Relaxed surfaces of Ca2Ba2Ni13 (R-3m)

Miller indices refer to the conventional cell with roughly a = 4.9 Å, c = 45.7 Å. A slab's termination, or an adsorbate's site, needn't be the most stable one. Unless it was free, the lattice is the bulk crystal's, which may come from another functional.

A (0001) slab (2 Ba, 2 Ca and 13 Ni atoms, net moment 5.8 μB), relaxed in r2SCAN:
17
Lattice="4.83 0 0 -2.415 4.1829 0 0 0 27.609" pbc="T T F"
Ba 0 0 7.959
Ni 2.415 0 9.908
Ni -1.208 2.091 9.908
Ni 1.208 2.091 9.908
Ni 2.415 1.394 11.832
Ni 0 2.789 11.831
Ca 0 0 11.897
Ni 2.415 0 13.805
Ni -1.208 2.091 13.805
Ni 1.208 2.091 13.805
Ca 0 0 15.712
Ni 2.415 1.394 15.778
Ni 0 2.789 15.777
Ni 2.415 0 17.701
Ni -1.207 2.092 17.701
Ni 1.207 2.092 17.701
Ba 0 0 19.65
